Relaxed structures from a DFT study of these cases:
- an In vacancy with added H near the interface of amorphous Al2O3 on bixbyite In2O3(001)
- an In vacancy near the interface of amorphous Al2O3 on bixbyite In2O3(001)

They can include metastable forms and reference structures, such as a clean host or a free molecule. Learned potentials proposed many of the starting structures, and made any amorphous part.

A periodic cell (Al44In47O138, charge -1, net moment 2 μB), relaxed in HSE06:
229
Lattice="10.1571 0 0 0 10.1571 0 0 0 26.5713" pbc="T T T"
O 6.501 3.961 0.176
O 1.94 4.473 0.169
O 3.868 9.423 0.335
In 2.659 7.722 0.929
In 0.105 4.914 1.039
In 7.876 2.651 1.144
In 7.618 7.713 1.15
In 0.214 9.795 1.085
In 2.72 2.791 1.195
In 5.337 5.393 1.22
In 5.272 0.524 1.254
O 9.312 1.205 2.089
O 1.196 6.399 2.114
O 6.319 9.057 2.12
O 4.197 4.006 2.215
O 4.006 6.756 2.293
O 1.723 9.124 2.404
O 3.656 1.316 2.526
O 8.762 4.114 2.466
O 6.786 6.3 2.503
O 9.081 8.625 2.467
O 6.494 1.686 2.622
O 1.375 3.612 2.634
In 7.83 0.095 3.33
In 2.659 5.214 3.301
In 0.498 7.728 3.649
In 9.996 2.657 3.672
In 5.529 7.727 3.655
In 4.916 2.653 3.753
In 2.674 0.132 3.981
In 7.803 5.197 4.045
O 4.021 8.698 4.731
O 8.765 1.257 4.838
O 1.37 1.687 4.806
O 6.457 3.652 4.793
O 1.748 6.345 4.849
O 9.119 6.783 4.797
O 6.799 9.157 4.84
O 3.666 4.113 4.877
O 9.218 4.018 5.233
O 6.337 6.414 5.213
O 1.274 9.095 5.194
O 4.109 1.304 5.254
In 0.187 0.497 6.216
In 2.699 2.685 6.23
In 7.805 2.678 6.22
In 5.232 4.872 6.217
In 0.179 5.564 6.213
In 2.705 7.755 6.203
In 7.763 7.753 6.21
In 5.245 9.95 6.201
O 1.291 4.045 7.149
O 9.199 9.108 7.135
O 6.366 1.343 7.151
O 4.124 6.42 7.183
O 6.811 4.115 7.508
O 3.666 9.189 7.527
O 1.736 1.272 7.572
O 9.158 1.694 7.592
O 4.077 3.632 7.615
O 8.763 6.359 7.561
O 1.372 6.803 7.611
O 6.428 8.741 7.607
In 7.784 0.172 8.386
In 2.722 5.211 8.433
In 10.016 7.822 8.684
In 5.611 2.694 8.758
In 0.506 2.754 8.805
In 4.888 7.788 8.75
In 2.692 0.166 9.098
In 7.803 5.173 9.068
O 8.996 3.582 9.699
O 6.489 6.825 9.816
O 6.824 1.274 9.918
O 4.061 1.71 9.896
O 1.883 3.987 9.852
O 3.689 6.397 9.944
O 1.345 8.755 9.857
O 8.74 9.171 9.901
O 6.34 4.069 10.286
O 9.157 6.52 10.27
O 4.095 9.149 10.308
O 1.274 1.339 10.353
In 5.221 0.554 11.283
In 2.712 2.725 11.253
In 7.868 2.774 11.268
In 5.282 5.623 11.268
In 2.667 7.801 11.292
In 7.695 7.838 11.303
In 0.131 9.997 11.289
O 4.116 4.09 12.176
O 6.28 9.168 12.225
O 9.182 1.332 12.364
O 1.339 6.495 12.405
O 6.415 1.832 12.583
O 6.823 6.389 12.602
O 9.089 8.769 12.624
O 1.681 9.25 12.633
O 4.102 6.929 12.66
O 3.594 1.392 12.839
O 8.654 3.968 12.806
O 1.484 3.52 12.991
In 7.67 0.169 13.398
In 2.782 5.384 13.388
In 4.942 2.796 13.799
In 0.404 7.743 13.757
In 5.527 7.787 13.928
In 9.857 2.718 13.975
In 7.91 5.325 14.145
In 2.536 0.117 14.238
O 3.887 4.345 14.824
O 8.944 6.993 14.889
O 6.994 8.991 14.853
O 4.147 9.123 14.978
O 1.047 1.448 15.103
O 6.7 3.601 15.092
O 8.658 1.147 15.209
O 5.788 1.298 15.17
O 6.143 6.2 15.262
O 2.161 6.312 15.291
O 1.1 8.927 15.419
O 9.336 4.166 15.454
Al 7.234 2.04 15.788
Al 7.993 8.084 15.916
Al 4.747 0.229 16.055
Al 10.145 0.184 16.092
Al 5.985 4.763 16.219
O 3.328 1.233 16.313
Al 3.089 4.995 16.3
O 1.644 3.928 16.48
Al 1.709 7.362 16.663
Al 1.89 2.134 16.753
Al 0.088 4.806 16.782
O 9.124 9.069 16.906
O 4.624 4.117 17.161
O 0.178 6.537 17.261
O 7.03 7.662 17.341
O 7.425 4.909 17.386
O 0.603 1.106 17.544
O 5.616 10.01 17.518
O 7.319 2.11 17.558
O 3.028 6.252 17.626
O 1.434 8.576 17.997
Al 9.835 8.129 18.323
Al 7.997 3.536 18.403
O 9.772 3.996 18.398
Al 7.441 6.343 18.379
O 2.405 2.806 18.541
Al 5.853 8.456 18.459
Al 4.126 3.232 18.591
Al 6.516 0.886 18.706
O 4.18 8.228 18.953
O 5.936 6.512 19.24
Al 0.723 0.707 19.274
Al 3.788 6.419 19.306
Al 2.57 8.753 19.307
O 4.989 1.834 19.388
O 8.758 6.975 19.416
Al 1.076 3.584 19.474
O 6.816 9.439 19.555
O 9.719 9.517 19.614
O 6.898 3.918 19.71
O 4.2 4.582 19.714
O 2.414 0.275 19.788
O 7.688 1.452 20.047
O 2.192 7.26 20.138
O 0.254 2.168 20.2
O 1.807 4.721 20.612
Al 5.893 5.283 20.599
Al 8.209 9.862 20.648
Al 3.92 1.011 20.774
Al 6.477 2.572 20.916
O 4.365 6.346 21.198
Al 8.498 6.823 21.224
O 3.079 2.429 21.527
Al 3.61 4.218 21.481
Al 1.57 6.297 21.468
Al 9.281 2.274 21.62
O 5.533 1.22 21.738
O 7.256 5.715 21.676
O 5.427 3.935 21.786
O 7.841 8.402 21.782
O 3.727 9.488 21.774
O 10.001 6.173 21.939
O 9.143 0.538 22.032
O 7.763 2.978 22.092
Al 3.994 7.726 22.219
O 0.188 3.392 22.552
O 2.359 7.306 22.764
O 1.466 0.931 22.935
Al 1.867 2.805 22.894
O 2.753 4.479 23.034
Al 6.902 4.229 23.082
Al 2.921 10.147 23.192
Al 6.915 8.316 23.343
Al 10.144 0.051 23.402
Al 9.946 4.981 23.353
Al 5.707 1.188 23.483
O 5.208 7.756 23.514
O 0.111 8.544 23.934
O 6.881 10.03 23.989
O 4.088 0.908 24.122
O 8.416 4.712 24.113
O 6.112 5.402 24.147
O 6.15 2.73 24.168
O 7.946 7.408 24.416
O 0.881 5.834 24.485
Al 1.752 7.639 24.497
O 2.506 9.295 24.619
O 1.67 2.999 24.661
O 9.476 1.013 24.787
Al 4.838 6.337 24.918
Al 2.396 4.758 25.012
Al 7.494 5.833 25.22
Al 7.911 0.329 25.39
O 3.145 6.78 25.371
Al 9.451 7.778 25.392
O 4.188 4.582 25.488
Al 0.454 2.182 25.613
Al 5.305 3.217 25.634
Al 3.212 0.421 25.748
O 6.055 6.712 26.281
O 0.887 8.038 26.298
O 8.614 9.133 26.32
O 4.218 1.95 26.433
O 6.923 1.152 26.519
O 8.801 6.334 26.504
O 1.575 1.089 26.554
O 9.568 3.176 26.557

A periodic cell (Al44In47O138, charge -1), relaxed in HSE06:
229
Lattice="10.1571 0 0 0 10.1571 0 0 0 26.5713" pbc="T T T"
O 9.567 3.166 0.006
O 6.5 3.948 0.195
O 1.937 4.473 0.174
O 3.869 9.408 0.348
In 2.657 7.713 0.945
In 0.109 4.907 1.056
In 0.22 9.785 1.105
In 7.88 2.642 1.165
In 2.727 2.792 1.203
In 5.35 5.39 1.24
In 7.628 7.706 1.169
In 5.276 0.511 1.27
O 9.321 1.197 2.111
O 1.197 6.395 2.14
O 6.331 9.051 2.142
O 4.204 4.002 2.225
O 4.016 6.753 2.306
O 1.733 9.12 2.424
O 3.666 1.313 2.536
O 8.774 4.11 2.491
O 6.801 6.295 2.53
O 9.094 8.61 2.497
O 6.506 1.675 2.638
O 1.388 3.611 2.647
In 2.67 5.218 3.318
In 7.849 0.092 3.354
In 10.013 2.657 3.695
In 0.522 7.732 3.684
In 5.558 7.723 3.686
In 4.934 2.655 3.76
In 2.696 0.132 3.999
In 7.833 5.201 4.077
O 4.049 8.698 4.748
O 1.389 1.689 4.823
O 6.481 3.652 4.801
O 8.789 1.256 4.864
O 3.689 4.123 4.884
O 1.778 6.357 4.88
O 9.154 6.788 4.87
O 6.834 9.152 4.87
O 1.303 9.103 5.221
O 4.135 1.309 5.261
O 9.245 4.032 5.266
O 6.389 6.421 5.254
In 2.72 2.695 6.232
In 7.832 2.674 6.238
In 5.258 4.874 6.22
In 2.737 7.774 6.241
In 5.281 9.958 6.213
In 0.217 0.5 6.257
In 0.218 5.58 6.265
In 7.819 7.766 6.267
O 6.398 1.34 7.17
O 1.327 4.059 7.166
O 4.175 6.431 7.207
O 9.251 9.105 7.191
O 6.83 4.112 7.505
O 3.722 9.211 7.54
O 1.77 1.304 7.584
O 9.193 1.714 7.627
O 4.109 3.631 7.61
O 6.481 8.746 7.636
O 8.839 6.377 7.712
O 1.421 6.818 7.659
In 7.834 0.181 8.423
In 2.775 5.217 8.441
In 5.61 2.679 8.775
In 0.548 2.792 8.841
In 4.968 7.799 8.769
In 10.077 7.815 8.808
In 2.757 0.242 9.103
In 7.784 5.146 9.063
O 9.029 3.648 9.719
O 6.632 6.808 9.846
O 1.417 8.878 9.819
O 6.852 1.291 9.926
O 1.966 3.999 9.858
O 8.778 9.186 9.943
O 4.072 1.747 9.961
O 3.77 6.412 9.956
O 6.333 4.064 10.283
O 4.155 9.154 10.293
O 1.292 1.388 10.388
O 9.793 6.744 10.816
In 2.675 7.851 11.208
In 5.244 0.557 11.305
In 7.895 2.787 11.276
In 5.294 5.613 11.285
In 0.157 10.036 11.314
In 2.66 2.771 11.381
In 7.803 7.826 11.36
O 0.743 6.739 11.776
O 6.293 9.149 12.223
O 4.219 4.084 12.28
O 9.24 1.405 12.366
O 6.462 1.813 12.585
O 6.75 6.429 12.608
O 1.704 9.182 12.645
O 3.884 6.889 12.689
O 9.09 8.881 12.696
O 8.605 4.03 12.786
O 3.645 1.348 12.858
O 1.606 3.643 13.016
In 7.688 0.205 13.426
In 2.77 5.264 13.483
In 4.992 2.769 13.788
In 10.019 2.878 13.845
In 0.376 7.748 13.756
In 5.469 7.814 13.89
In 2.501 0.14 14.245
In 7.881 5.334 14.159
O 8.88 7.027 14.849
O 1.788 6.49 14.94
O 6.912 9.033 14.855
O 4.073 4.566 14.986
O 4.109 9.127 14.982
O 1.012 1.484 15.095
O 6.67 3.623 15.058
O 8.629 1.136 15.217
O 5.778 1.341 15.189
O 6.181 6.279 15.257
O 9.315 4.148 15.433
O 1.046 9.006 15.413
Al 7.252 2.079 15.78
Al 7.904 8.086 15.885
Al 4.734 0.246 16.034
Al 10.065 0.218 16.066
Al 5.838 4.787 16.102
O 3.309 1.256 16.29
O 1.643 3.946 16.424
Al 3.161 4.841 16.471
Al 1.615 7.409 16.519
Al 1.838 2.114 16.714
Al 0.058 4.812 16.748
O 9.065 9.058 16.881
O 4.633 4.046 17.248
O 0.15 6.535 17.21
O 7.347 4.918 17.336
O 6.963 7.688 17.337
O 0.562 1.106 17.534
O 3.007 6.295 17.456
O 5.586 10.054 17.513
O 7.313 2.118 17.557
O 1.386 8.558 17.947
Al 7.356 6.34 18.337
Al 9.785 8.119 18.278
Al 7.947 3.578 18.361
O 9.742 4.006 18.368
Al 5.811 8.506 18.423
O 2.361 2.824 18.513
Al 6.514 0.898 18.703
Al 4.094 3.178 18.658
O 4.144 8.231 18.893
O 5.849 6.469 19.206
Al 2.525 8.735 19.244
Al 0.687 0.691 19.259
Al 3.811 6.433 19.272
O 4.966 1.804 19.422
O 8.692 6.958 19.376
Al 1.026 3.578 19.466
O 6.78 9.439 19.55
O 9.685 9.496 19.598
O 6.862 3.904 19.701
O 4.134 4.578 19.721
O 2.38 0.247 19.773
O 7.665 1.436 20.065
O 2.189 7.22 20.069
O 0.221 2.156 20.186
O 1.756 4.701 20.62
Al 5.861 5.27 20.597
Al 8.183 9.85 20.644
Al 3.901 0.976 20.796
Al 6.454 2.559 20.923
O 4.358 6.357 21.191
Al 8.467 6.813 21.191
Al 1.543 6.303 21.424
O 3.054 2.41 21.52
Al 3.577 4.202 21.486
Al 9.255 2.262 21.612
O 7.229 5.708 21.661
O 5.516 1.209 21.76
O 5.398 3.926 21.783
O 7.817 8.39 21.774
O 3.71 9.482 21.783
O 9.976 6.177 21.912
O 9.13 0.524 22.031
O 7.743 2.975 22.092
Al 3.983 7.718 22.224
O 0.167 3.379 22.548
O 2.332 7.302 22.73
Al 1.845 2.791 22.901
O 1.455 0.919 22.95
O 2.745 4.455 23.044
Al 6.888 4.223 23.084
Al 2.91 10.138 23.207
Al 9.935 4.981 23.334
Al 6.904 8.308 23.347
Al 10.127 0.045 23.406
Al 5.698 1.18 23.501
O 5.196 7.75 23.519
O 0.104 8.54 23.946
O 6.874 10.02 24.003
O 4.077 0.898 24.137
O 8.408 4.713 24.104
O 6.107 5.399 24.149
O 6.143 2.725 24.179
O 7.94 7.409 24.425
O 0.867 5.832 24.472
Al 1.741 7.621 24.483
O 2.509 9.27 24.627
O 1.652 2.994 24.669
O 9.464 1.005 24.796
Al 4.83 6.32 24.927
Al 2.39 4.753 25.012
Al 7.491 5.831 25.22
O 3.131 6.752 25.349
Al 7.905 0.317 25.405
Al 9.45 7.771 25.403
O 4.186 4.567 25.498
Al 0.446 2.171 25.624
Al 5.304 3.205 25.651
Al 3.208 0.405 25.761
O 6.051 6.7 26.29
O 0.887 8.026 26.313
O 8.616 9.125 26.339
O 4.218 1.937 26.447
O 6.922 1.143 26.535
O 8.797 6.325 26.512
O 1.573 1.077 26.561

A periodic cell (Al44In47O138, charge -2, net moment 1 μB), relaxed in HSE06:
229
Lattice="10.1571 0 0 0 10.1571 0 0 0 26.5713" pbc="T T T"
O 6.481 3.952 0.189
O 1.921 4.458 0.164
O 3.857 9.421 0.343
In 2.649 7.716 0.933
In 0.095 4.908 1.047
In 0.205 9.789 1.094
In 7.864 2.646 1.154
In 2.709 2.788 1.205
In 5.33 5.393 1.234
In 7.61 7.71 1.16
In 5.261 0.521 1.264
O 9.304 1.202 2.096
O 1.189 6.395 2.119
O 6.31 9.055 2.128
O 4.186 4.004 2.22
O 3.999 6.755 2.301
O 1.717 9.121 2.409
O 3.647 1.315 2.533
O 8.753 4.112 2.472
O 6.781 6.297 2.512
O 9.075 8.622 2.475
O 6.485 1.683 2.629
O 1.365 3.613 2.64
In 7.826 0.095 3.344
In 2.653 5.213 3.316
In 9.989 2.657 3.688
In 0.498 7.728 3.662
In 5.527 7.727 3.672
In 4.912 2.656 3.766
In 2.672 0.131 3.995
In 7.802 5.199 4.06
O 4.018 8.699 4.74
O 8.761 1.26 4.845
O 1.369 1.689 4.812
O 6.458 3.653 4.798
O 9.118 6.785 4.803
O 6.797 9.156 4.848
O 3.667 4.115 4.882
O 1.748 6.352 4.858
O 9.218 4.022 5.241
O 6.338 6.415 5.221
O 1.274 9.097 5.202
O 4.108 1.304 5.258
In 0.192 0.502 6.236
In 2.701 2.687 6.247
In 7.804 2.683 6.245
In 5.236 4.874 6.234
In 0.18 5.568 6.233
In 2.708 7.762 6.226
In 7.767 7.757 6.229
In 5.245 9.957 6.222
O 9.204 9.11 7.141
O 6.363 1.351 7.16
O 1.298 4.051 7.152
O 4.128 6.425 7.191
O 6.813 4.123 7.515
O 3.67 9.2 7.539
O 1.748 1.272 7.578
O 9.166 1.697 7.598
O 4.085 3.632 7.616
O 8.769 6.364 7.566
O 1.375 6.807 7.622
O 6.432 8.747 7.614
In 7.785 0.184 8.405
In 2.736 5.214 8.458
In 10.028 7.833 8.705
In 5.598 2.701 8.8
In 0.528 2.761 8.829
In 4.895 7.798 8.776
In 2.711 0.195 9.135
In 7.806 5.181 9.083
O 9.002 3.585 9.686
O 6.506 6.837 9.819
O 6.823 1.284 9.921
O 4.047 1.739 9.946
O 1.917 3.976 9.854
O 1.364 8.765 9.866
O 8.752 9.183 9.903
O 3.71 6.401 9.957
O 6.353 4.084 10.289
O 9.165 6.53 10.274
O 4.109 9.154 10.319
O 1.279 1.349 10.359
In 5.217 0.572 11.323
In 7.897 2.788 11.283
In 5.297 5.63 11.303
In 2.685 7.808 11.323
In 7.707 7.854 11.318
In 0.147 10.01 11.301
In 2.652 2.754 11.377
O 4.194 4.083 12.222
O 6.303 9.183 12.229
O 9.233 1.363 12.363
O 1.349 6.535 12.4
O 6.472 1.834 12.588
O 6.841 6.402 12.601
O 9.105 8.79 12.629
O 1.697 9.283 12.643
O 4.093 6.908 12.689
O 8.672 4 12.788
O 3.7 1.332 12.85
O 1.677 3.498 13.088
In 7.714 0.2 13.416
In 2.727 5.303 13.398
In 4.988 2.807 13.783
In 0.42 7.755 13.758
In 10.053 2.831 13.868
In 5.53 7.805 13.915
In 2.554 0.145 14.245
In 7.949 5.324 14.153
O 6.991 9.015 14.846
O 4.143 4.553 14.912
O 8.968 7.001 14.885
O 4.159 9.145 14.995
O 1.053 1.415 15.125
O 6.724 3.631 15.051
O 8.672 1.133 15.218
O 5.815 1.348 15.187
O 2.125 6.273 15.298
O 6.263 6.296 15.277
O 9.373 4.146 15.44
O 1.118 8.901 15.44
Al 7.289 2.086 15.772
Al 7.945 8.047 15.896
Al 4.77 0.267 16.045
Al 10.116 0.184 16.082
Al 5.819 4.783 16.052
O 3.353 1.268 16.327
Al 3.099 5.02 16.327
O 1.681 3.919 16.476
Al 1.688 7.387 16.637
Al 1.881 2.116 16.746
Al 0.112 4.805 16.765
O 9.106 9.039 16.889
O 4.612 4.115 17.206
O 7.371 4.922 17.342
O 0.186 6.529 17.27
O 6.991 7.702 17.36
O 0.593 1.091 17.548
O 5.614 10.056 17.524
O 7.343 2.122 17.557
O 3.052 6.292 17.623
O 1.411 8.573 18.01
Al 7.367 6.336 18.343
Al 9.807 8.11 18.304
Al 7.969 3.59 18.357
O 9.765 4 18.382
Al 5.834 8.513 18.448
O 2.385 2.79 18.559
Al 4.105 3.223 18.603
Al 6.535 0.915 18.703
O 4.181 8.259 18.973
O 5.878 6.485 19.239
Al 0.709 0.689 19.27
Al 3.834 6.429 19.296
Al 2.554 8.742 19.305
O 4.993 1.843 19.414
O 8.701 6.957 19.396
Al 1.051 3.573 19.469
O 6.8 9.46 19.564
O 9.698 9.499 19.618
O 6.897 3.915 19.713
O 4.174 4.57 19.736
O 2.4 0.262 19.802
O 7.692 1.45 20.078
O 2.205 7.25 20.146
O 0.238 2.153 20.199
O 1.775 4.703 20.627
Al 5.876 5.262 20.601
Al 8.197 9.852 20.651
Al 3.908 1 20.778
Al 6.455 2.564 20.915
O 4.363 6.335 21.219
Al 8.471 6.809 21.201
O 3.065 2.415 21.54
Al 3.588 4.209 21.485
Al 1.554 6.291 21.456
Al 9.24 2.258 21.593
O 7.235 5.705 21.685
O 5.517 1.209 21.751
O 5.41 3.923 21.796
O 7.82 8.387 21.781
O 3.717 9.479 21.791
O 9.98 6.172 21.929
O 9.126 0.524 22.041
O 7.736 2.968 22.106
Al 3.976 7.716 22.222
O 0.155 3.376 22.546
O 2.34 7.294 22.769
O 1.451 0.919 22.943
Al 1.836 2.792 22.885
O 2.733 4.463 23.042
Al 6.883 4.226 23.082
Al 2.909 10.143 23.201
Al 9.927 4.973 23.34
Al 6.898 8.306 23.343
Al 10.128 0.045 23.406
Al 5.694 1.183 23.491
O 5.189 7.747 23.525
O 0.096 8.538 23.943
O 6.866 10.02 23.997
O 4.076 0.898 24.137
O 8.401 4.712 24.114
O 6.134 2.722 24.183
O 6.096 5.393 24.158
O 7.928 7.407 24.424
O 0.863 5.822 24.482
Al 1.737 7.63 24.499
O 2.49 9.289 24.628
O 1.646 2.985 24.657
O 9.46 1.002 24.797
Al 4.82 6.333 24.923
Al 2.374 4.737 25.002
Al 7.48 5.83 25.221
Al 7.895 0.319 25.396
O 3.13 6.782 25.384
Al 9.437 7.772 25.397
O 4.166 4.577 25.487
Al 0.437 2.174 25.619
Al 5.286 3.216 25.641
Al 3.199 0.416 25.755
O 6.04 6.706 26.288
O 0.871 8.031 26.306
O 8.6 9.125 26.328
O 4.204 1.948 26.442
O 6.913 1.143 26.53
O 8.787 6.328 26.509
O 1.562 1.085 26.561
O 9.551 3.17 26.563

A periodic cell (Al44In47O138, charge -3), relaxed in HSE06:
229
Lattice="10.1571 0 0 0 10.1571 0 0 0 26.5713" pbc="T T T"
O 6.475 3.956 0.184
O 1.912 4.439 0.155
O 3.856 9.422 0.34
In 2.646 7.717 0.939
In 0.096 4.9 1.058
In 0.201 9.796 1.096
In 7.86 2.649 1.157
In 2.709 2.787 1.216
In 5.333 5.397 1.244
In 7.611 7.714 1.166
In 5.257 0.523 1.27
O 9.3 1.209 2.088
O 1.196 6.396 2.107
O 6.306 9.058 2.124
O 4.186 4.005 2.219
O 3.999 6.757 2.3
O 1.717 9.125 2.401
O 3.645 1.318 2.534
O 8.746 4.115 2.464
O 6.78 6.302 2.506
O 9.076 8.634 2.461
O 6.479 1.689 2.626
O 1.358 3.619 2.639
In 2.655 5.215 3.331
In 7.824 0.101 3.352
In 9.986 2.657 3.702
In 0.496 7.729 3.657
In 5.521 7.734 3.685
In 4.913 2.663 3.783
In 2.671 0.135 4.006
In 7.799 5.206 4.065
O 4.006 8.705 4.739
O 8.758 1.264 4.841
O 1.37 1.689 4.814
O 6.46 3.662 4.805
O 9.107 6.795 4.754
O 6.79 9.16 4.84
O 3.67 4.118 4.884
O 1.741 6.358 4.85
O 9.219 4.024 5.225
O 6.324 6.42 5.21
O 1.265 9.1 5.189
O 4.107 1.308 5.258
In 0.185 0.486 6.249
In 0.167 5.579 6.233
In 2.686 7.771 6.241
In 7.768 7.76 6.234
In 5.247 9.967 6.237
In 2.7 2.692 6.262
In 7.807 2.712 6.272
In 5.245 4.887 6.265
O 1.291 4.053 7.143
O 6.365 1.368 7.155
O 4.109 6.435 7.184
O 9.202 9.095 7.154
O 6.817 4.146 7.547
O 8.738 6.322 7.469
O 3.659 9.212 7.535
O 1.747 1.272 7.579
O 9.173 1.7 7.574
O 4.08 3.644 7.621
O 1.351 6.818 7.619
O 6.424 8.759 7.609
In 7.787 0.203 8.407
In 2.701 5.231 8.458
In 5.608 2.741 8.821
In 0.527 2.756 8.835
In 4.864 7.806 8.779
In 9.967 7.78 8.782
In 2.703 0.198 9.148
In 7.871 5.242 9.148
O 8.975 3.52 9.655
O 1.921 3.964 9.849
O 6.396 6.846 9.821
O 6.801 1.303 9.916
O 1.361 8.771 9.865
O 8.765 9.31 9.92
O 4.052 1.747 9.951
O 3.646 6.405 9.957
O 9.127 6.551 10.217
O 6.373 4.101 10.317
O 4.093 9.162 10.325
O 1.292 1.36 10.37
In 7.781 7.79 11.238
In 5.238 0.554 11.306
In 7.9 2.785 11.281
In 5.29 5.653 11.286
In 2.657 7.799 11.315
In 0.144 10.021 11.288
In 2.666 2.758 11.376
O 4.205 4.09 12.229
O 6.342 9.16 12.194
O 9.253 1.367 12.381
O 1.371 6.53 12.444
O 6.489 1.815 12.592
O 6.849 6.403 12.603
O 9.113 8.785 12.629
O 1.693 9.286 12.644
O 4.097 6.918 12.685
O 8.681 3.985 12.795
O 3.717 1.33 12.853
O 1.704 3.49 13.108
In 7.737 0.172 13.387
In 2.749 5.307 13.406
In 0.411 7.761 13.749
In 5.011 2.805 13.765
In 10.068 2.826 13.861
In 5.565 7.814 13.864
In 7.959 5.33 14.129
In 2.565 0.138 14.225
O 6.994 9.024 14.847
O 4.167 4.567 14.925
O 8.977 6.991 14.898
O 6.738 3.64 15.046
O 4.17 9.158 14.988
O 1.075 1.402 15.133
O 8.684 1.123 15.223
O 5.818 1.367 15.2
O 2.135 6.26 15.321
O 6.287 6.317 15.285
O 9.383 4.13 15.447
O 1.122 8.888 15.449
Al 7.306 2.091 15.76
Al 7.929 8.028 15.888
Al 4.776 0.277 16.042
Al 5.817 4.794 16.028
Al 10.117 0.174 16.078
Al 3.109 5.023 16.338
O 3.373 1.278 16.373
O 1.695 3.914 16.492
Al 1.685 7.391 16.631
Al 1.885 2.106 16.744
Al 0.123 4.803 16.761
O 9.102 9.025 16.889
O 4.628 4.123 17.213
O 7.381 4.927 17.345
O 0.194 6.524 17.282
O 6.986 7.706 17.371
O 0.593 1.085 17.55
O 5.621 10.062 17.524
O 7.356 2.123 17.556
O 3.062 6.292 17.64
O 1.412 8.569 18.017
Al 7.975 3.596 18.35
Al 7.362 6.336 18.344
Al 9.806 8.101 18.298
O 9.772 3.998 18.386
Al 5.833 8.526 18.444
O 2.39 2.781 18.573
Al 4.109 3.215 18.593
Al 6.547 0.919 18.696
O 4.189 8.26 18.986
O 5.876 6.473 19.247
Al 0.713 0.681 19.267
Al 3.848 6.423 19.299
Al 2.557 8.734 19.308
O 5.004 1.842 19.419
O 8.697 6.954 19.4
Al 1.052 3.567 19.466
O 6.801 9.465 19.566
O 9.7 9.493 19.62
O 6.904 3.906 19.715
O 4.178 4.558 19.738
O 2.404 0.254 19.806
O 7.703 1.447 20.084
O 0.242 2.144 20.199
O 2.212 7.249 20.16
O 1.774 4.698 20.625
Al 5.879 5.248 20.6
Al 8.199 9.844 20.65
Al 3.909 0.994 20.774
Al 6.452 2.556 20.913
O 4.362 6.323 21.226
Al 8.469 6.802 21.201
O 3.066 2.407 21.541
Al 3.587 4.203 21.479
Al 1.556 6.282 21.462
Al 9.228 2.249 21.58
O 7.236 5.696 21.686
O 5.516 1.201 21.752
O 5.409 3.914 21.798
O 7.816 8.381 21.78
O 3.717 9.474 21.793
O 9.979 6.166 21.929
O 9.122 0.517 22.042
O 7.73 2.958 22.11
Al 3.972 7.71 22.22
O 0.146 3.37 22.537
O 2.338 7.289 22.776
O 1.449 0.912 22.936
Al 1.827 2.787 22.873
O 2.722 4.46 23.032
Al 6.88 4.22 23.083
Al 2.908 10.14 23.2
Al 9.922 4.965 23.338
Al 6.894 8.303 23.342
Al 10.126 0.042 23.407
Al 5.692 1.181 23.491
O 5.186 7.745 23.522
O 0.091 8.534 23.939
O 6.864 10.018 23.996
O 4.074 0.895 24.136
O 8.396 4.708 24.114
O 6.13 2.719 24.184
O 6.093 5.391 24.155
O 7.924 7.402 24.42
O 0.861 5.812 24.478
Al 1.734 7.629 24.506
O 1.639 2.977 24.645
O 2.485 9.29 24.628
O 9.459 1.002 24.795
Al 4.814 6.324 24.924
Al 2.365 4.726 24.997
Al 7.474 5.827 25.224
Al 7.892 0.322 25.397
O 3.128 6.781 25.387
Al 9.431 7.771 25.397
O 4.157 4.569 25.468
Al 0.434 2.176 25.619
Al 5.28 3.214 25.641
Al 3.196 0.417 25.756
O 6.032 6.701 26.284
O 0.869 8.026 26.296
O 8.596 9.126 26.321
O 4.199 1.948 26.44
O 6.908 1.147 26.526
O 8.781 6.33 26.507
O 1.559 1.085 26.557
O 9.543 3.173 26.554
